Relaxed structures: YSiO

In YSiO, every Y atom was replaced by Sc, La or Lu. Each began in the structure of YSiO, and the atoms and the lattice relaxed within its symmetry.

YSiO (R-3m), relaxed in PBEsol (VASP):
{"group": "R-3m", "cell": {"a": 3.76, "c": 24.72}, "sites": [["O", "6c", 0, 0, 0.1312], ["Si", "6c", 0, 0, 0.3534], ["Y", "6c", 0, 0, 0.224]]}

YSiO (R-3m), relaxed in LDA (GPAW):
{"group": "R-3m", "cell": {"a": 3.726, "c": 24.471}, "sites": [["O", "6c", 0, 0, 0.1314], ["Si", "6c", 0, 0, 0.3536], ["Y", "6c", 0, 0, 0.2238]]}

YSiO (R-3m), relaxed in MS1 (VASP):
{"group": "R-3m", "cell": {"a": 3.783, "c": 25.15}, "sites": [["O", "6c", 0, 0, 0.1316], ["Si", "6c", 0, 0, 0.3525], ["Y", "6c", 0, 0, 0.2238]]}

YSiO (R-3m), relaxed in vdW-DF2 (SIESTA):
{"group": "R-3m", "cell": {"a": 3.869, "c": 25.461}, "sites": [["O", "6c", 0, 0, 0.131], ["Si", "6c", 0, 0, 0.3531], ["Y", "6c", 0, 0, 0.2243]]}

ScSiO (R-3m), relaxed in r2SCAN (VASP):
{"group": "R-3m", "cell": {"a": 3.618, "c": 23.385}, "sites": [["O", "6c", 0, 0, 0.1309], ["Sc", "6c", 0, 0, 0.2223], ["Si", "6c", 0, 0, 0.3549]]}

ScSiO (R-3m), relaxed in MS1 (VASP):
{"group": "R-3m", "cell": {"a": 3.627, "c": 23.584}, "sites": [["O", "6c", 0, 0, 0.1311], ["Sc", "6c", 0, 0, 0.2225], ["Si", "6c", 0, 0, 0.3547]]}

ScSiO (R-3m), relaxed in vdW-DF2 (SIESTA):
{"group": "R-3m", "cell": {"a": 3.693, "c": 23.828}, "sites": [["O", "6c", 0, 0, 0.1306], ["Sc", "6c", 0, 0, 0.2222], ["Si", "6c", 0, 0, 0.3552]]}

LaSiO (R-3m), relaxed in MS1 (VASP):
{"group": "R-3m", "cell": {"a": 3.958, "c": 26.724}, "sites": [["La", "6c", 0, 0, 0.225], ["O", "6c", 0, 0, 0.1317], ["Si", "6c", 0, 0, 0.3508]]}

LaSiO (R-3m), relaxed in vdW-DF2 (SIESTA):
{"group": "R-3m", "cell": {"a": 4.077, "c": 27.259}, "sites": [["La", "6c", 0, 0, 0.2253], ["O", "6c", 0, 0, 0.1314], ["Si", "6c", 0, 0, 0.3514]]}

LuSiO (R-3m), relaxed in r2SCAN (VASP):
{"group": "R-3m", "cell": {"a": 3.725, "c": 24.422}, "sites": [["Lu", "6c", 0, 0, 0.224], ["O", "6c", 0, 0, 0.1312], ["Si", "6c", 0, 0, 0.3534]]}

LuSiO (R-3m), relaxed in LDA (GPAW):
{"group": "R-3m", "cell": {"a": 3.671, "c": 23.912}, "sites": [["Lu", "6c", 0, 0, 0.2241], ["O", "6c", 0, 0, 0.131], ["Si", "6c", 0, 0, 0.3544]]}

LuSiO (R-3m), relaxed in MS1 (VASP):
{"group": "R-3m", "cell": {"a": 3.719, "c": 24.468}, "sites": [["Lu", "6c", 0, 0, 0.2245], ["O", "6c", 0, 0, 0.1312], ["Si", "6c", 0, 0, 0.3534]]}

LuSiO (R-3m), relaxed in vdW-DF2 (SIESTA):
{"group": "R-3m", "cell": {"a": 3.817, "c": 24.951}, "sites": [["Lu", "6c", 0, 0, 0.2244], ["O", "6c", 0, 0, 0.1308], ["Si", "6c", 0, 0, 0.3537]]}

ScSiO (R-3m), held on the lattice of YSiO, relaxed in r2SCAN (VASP):
{"group": "R-3m", "cell": {"a": 3.782, "c": 24.993}, "sites": [["O", "6c", 0, 0, 0.1336], ["Sc", "6c", 0, 0, 0.2188], ["Si", "6c", 0, 0, 0.3534]]}

ScSiO (R-3m), held on the lattice of YSiO, relaxed in PBEsol (VASP):
{"group": "R-3m", "cell": {"a": 3.76, "c": 24.72}, "sites": [["O", "6c", 0, 0, 0.1333], ["Sc", "6c", 0, 0, 0.2189], ["Si", "6c", 0, 0, 0.3542]]}

ScSiO (R-3m), held on the lattice of YSiO, relaxed in LDA (GPAW):
{"group": "R-3m", "cell": {"a": 3.726, "c": 24.471}, "sites": [["O", "6c", 0, 0, 0.1334], ["Sc", "6c", 0, 0, 0.2185], ["Si", "6c", 0, 0, 0.3544]]}

ScSiO (R-3m), held on the lattice of YSiO, relaxed in MS1 (VASP):
{"group": "R-3m", "cell": {"a": 3.783, "c": 25.149}, "sites": [["O", "6c", 0, 0, 0.1334], ["Sc", "6c", 0, 0, 0.2192], ["Si", "6c", 0, 0, 0.3531]]}

ScSiO (R-3m), held on the lattice of YSiO, relaxed in vdW-DF2 (SIESTA):
{"group": "R-3m", "cell": {"a": 3.869, "c": 25.465}, "sites": [["O", "6c", 0, 0, 0.1333], ["Sc", "6c", 0, 0, 0.2184], ["Si", "6c", 0, 0, 0.3537]]}
